Relaxed structures: F-43m InP(110) on Fm-3m HfO2(110)

3 cells of InP(110) on 4 of HfO2(110), with [1-1-2] along [1-10]; the film is strained by −1.2% and −1.2% in the plane and +1.0% along its normal. The learned potential PET-MAD placed the film on the substrate, for up to three pairs of terminations. DFT then relaxed up to 6 Å on each side of the interface, with the rest of the substrate held and the rest of the film rigid, and the same atoms of each slab alone.

The interface (44 Hf, 33 In, 88 O and 33 P atoms), relaxed in r2SCAN+rVV10:
198
Lattice="7.1247 0 0 0 10.0759 0 0 0 56" pbc="T T F"
O 1.782 1.212 7.09
O 5.344 1.212 7.09
O 1.782 3.824 7.087
O 5.344 3.824 7.087
O 1.782 6.25 7.09
O 5.344 6.25 7.09
O 1.782 8.862 7.087
O 5.344 8.862 7.087
Hf 0.001 5.034 7.345
Hf 3.563 5.034 7.345
Hf 0.001 10.072 7.345
Hf 3.563 10.072 7.345
Hf 1.783 2.517 8.742
Hf 5.345 2.517 8.742
Hf 1.783 7.554 8.742
Hf 5.345 7.554 8.742
O 0.001 1.262 8.915
O 3.563 1.262 8.915
O 0.002 3.763 8.913
O 3.564 3.763 8.913
O 0.001 6.3 8.915
O 3.563 6.3 8.915
O 0.002 8.801 8.913
O 3.564 8.801 8.913
O 1.782 1.262 10.694
O 5.344 1.262 10.694
O 1.782 3.783 10.694
O 5.344 3.783 10.694
O 1.782 6.3 10.694
O 5.344 6.3 10.694
O 1.782 8.821 10.694
O 5.344 8.821 10.694
Hf 3.561 0 10.766
Hf 7.124 0 10.766
Hf 3.561 5.038 10.766
Hf 7.124 5.038 10.766
O 0 1.259 12.48
O 3.562 1.259 12.48
Hf 1.781 2.519 12.48
Hf 5.343 2.519 12.48
O 0 3.779 12.48
O 3.562 3.779 12.48
O 0 6.297 12.48
O 3.562 6.297 12.48
Hf 1.781 7.557 12.48
Hf 5.343 7.557 12.48
O 0 8.816 12.48
O 3.562 8.816 12.48
Hf 0 0 14.261
Hf 3.562 0 14.261
O 1.781 1.259 14.261
O 5.343 1.259 14.261
O 1.781 3.779 14.261
O 5.343 3.779 14.261
Hf 0 5.038 14.261
Hf 3.562 5.038 14.261
O 1.781 6.297 14.261
O 5.343 6.297 14.261
O 1.781 8.816 14.261
O 5.343 8.816 14.261
O 0 1.259 16.042
O 3.562 1.259 16.042
Hf 1.781 2.519 16.042
Hf 5.343 2.519 16.042
O 0 3.779 16.042
O 3.562 3.779 16.042
O 0 6.297 16.042
O 3.562 6.297 16.042
Hf 1.781 7.557 16.042
Hf 5.343 7.557 16.042
O 0 8.816 16.042
O 3.562 8.816 16.042
Hf 0 0 17.823
Hf 3.562 0 17.823
O 1.781 1.259 17.823
O 5.343 1.259 17.823
O 1.781 3.779 17.823
O 5.343 3.779 17.823
Hf 0 5.038 17.823
Hf 3.562 5.038 17.823
O 1.781 6.297 17.823
O 5.343 6.297 17.823
O 1.781 8.816 17.823
O 5.343 8.816 17.823
O 0 1.259 19.605
O 3.562 1.259 19.605
Hf 1.781 2.519 19.605
Hf 5.343 2.519 19.605
O 0 3.779 19.605
O 3.562 3.779 19.605
O 0 6.297 19.605
O 3.562 6.297 19.605
Hf 1.781 7.557 19.605
Hf 5.343 7.557 19.605
O 0 8.816 19.605
O 3.562 8.816 19.605
O 1.766 6.031 21.152
O 1.764 1.058 21.263
O 5.304 3.669 21.322
Hf 0.053 10.019 21.304
Hf 3.535 10.05 21.337
Hf 3.535 5.061 21.403
Hf 7.118 5.081 21.43
O 1.792 8.639 21.443
O 5.333 8.707 21.351
O 5.449 1.155 21.505
O 5.316 6.2 21.493
O 1.835 3.608 21.624
O 3.521 1.382 23.05
Hf 5.427 2.55 23.104
O 3.32 6.508 23.115
O 0.122 6.612 23.066
Hf 5.348 7.63 23.223
O 3.611 8.973 23.186
O 7.042 9.078 23.192
O 6.78 4.076 23.325
O 0.253 1.539 23.423
Hf 1.957 2.674 23.477
O 3.881 3.95 23.472
Hf 1.728 7.902 23.459
O 1.746 4.175 24.736
O 5.258 6.213 24.749
Hf 3.68 0.213 24.768
Hf 6.947 0.218 24.944
O 5.322 1.524 24.91
Hf 0.063 5.343 24.928
Hf 3.344 5.418 24.904
O 1.759 9.359 24.93
O 5.374 9.038 24.983
O 1.716 6.663 25.164
O 2.532 1.751 25.38
O 6.623 4.556 26.544
P 0.272 0.943 27.539
In 2.49 2.143 27.537
P 3.05 4.572 27.536
P 5.113 7.707 27.622
In 5.42 5.238 28.081
In 0.227 8.593 28.191
P 3.888 1.062 29.573
In 6.305 1.782 29.721
In 1.869 5.161 29.727
In 4.123 8.602 29.751
P 1.764 7.676 29.894
P 6.641 4.264 29.994
P 0.457 0.986 31.829
In 2.889 1.788 31.834
P 2.941 4.33 31.888
In 5.309 5.196 31.929
P 5.244 7.731 31.883
In 0.51 8.541 31.946
P 4.082 0.984 33.988
In 6.474 1.81 33.988
P 6.457 4.343 33.988
In 1.725 5.169 33.988
P 1.707 7.702 33.988
In 4.1 8.527 33.988
P 0.52 0.984 36.089
In 2.912 1.81 36.089
P 2.895 4.343 36.089
In 5.287 5.169 36.089
P 5.27 7.702 36.089
In 0.537 8.527 36.089
P 4.082 0.984 38.19
In 6.474 1.81 38.191
P 6.457 4.343 38.19
In 1.725 5.169 38.191
P 1.707 7.702 38.19
In 4.1 8.527 38.191
P 0.52 0.984 40.292
In 2.912 1.81 40.292
P 2.895 4.343 40.292
In 5.287 5.169 40.292
P 5.27 7.702 40.292
In 0.537 8.527 40.292
P 4.082 0.984 42.393
In 6.474 1.81 42.393
P 6.457 4.343 42.393
In 1.725 5.169 42.393
P 1.707 7.702 42.393
In 4.1 8.527 42.393
P 0.494 1.003 44.518
In 2.894 1.825 44.458
P 2.869 4.362 44.518
In 5.269 5.184 44.458
P 5.244 7.72 44.518
In 0.519 8.543 44.458
P 4.077 0.992 46.565
P 6.452 4.35 46.565
P 1.702 7.709 46.565
In 6.466 1.821 46.673
In 1.716 5.179 46.673
In 4.091 8.538 46.673
In 2.569 2.055 48.257
In 4.944 5.414 48.257
In 0.194 8.773 48.257
P 0.365 1.097 48.922
P 2.739 4.455 48.922
P 5.114 7.814 48.922

The strained slab of F-43m InP(110) alone (33 In and 33 P atoms), relaxed in r2SCAN+rVV10:
66
Lattice="7.1247 0 0 0 10.0759 0 0 0 34.56" pbc="T T F"
P 0.33 1.126 6.537
P 2.705 4.485 6.537
P 5.08 7.843 6.537
In 2.542 2.081 7.205
In 4.917 5.44 7.205
In 0.167 8.799 7.205
In 6.449 1.839 8.784
In 1.699 5.198 8.784
In 4.074 8.556 8.784
P 4.052 1.014 8.904
P 6.427 4.373 8.905
P 1.677 7.731 8.905
P 0.464 1.03 10.95
P 2.838 4.388 10.95
P 5.213 7.747 10.95
In 2.866 1.851 11.007
In 5.241 5.209 11.007
In 0.491 8.568 11.007
P 4.053 1.012 13.078
In 6.445 1.837 13.078
P 6.428 4.37 13.078
In 1.696 5.196 13.078
P 1.678 7.729 13.078
In 4.071 8.555 13.078
P 0.491 1.012 15.179
In 2.883 1.837 15.179
P 2.866 4.37 15.179
In 5.258 5.196 15.179
P 5.241 7.729 15.179
In 0.508 8.555 15.179
P 4.053 1.012 17.28
In 6.445 1.837 17.28
P 6.428 4.37 17.28
In 1.696 5.196 17.28
P 1.678 7.729 17.28
In 4.071 8.555 17.28
P 0.491 1.012 19.381
In 2.883 1.837 19.381
P 2.866 4.37 19.381
In 5.258 5.196 19.381
P 5.241 7.729 19.381
In 0.508 8.555 19.381
P 4.053 1.012 21.483
In 6.445 1.837 21.483
P 6.428 4.37 21.483
In 1.696 5.196 21.483
P 1.678 7.729 21.483
In 4.071 8.555 21.483
In 2.865 1.853 23.547
In 5.24 5.211 23.547
In 0.49 8.57 23.547
P 0.465 1.03 23.608
P 2.84 4.389 23.608
P 5.215 7.748 23.608
P 4.048 1.019 25.655
P 6.423 4.377 25.655
P 1.673 7.736 25.655
In 6.437 1.848 25.763
In 1.687 5.207 25.763
In 4.062 8.565 25.763
In 2.54 2.083 27.346
In 4.915 5.441 27.346
In 0.165 8.8 27.346
P 0.336 1.124 28.012
P 2.711 4.483 28.012
P 5.085 7.841 28.012
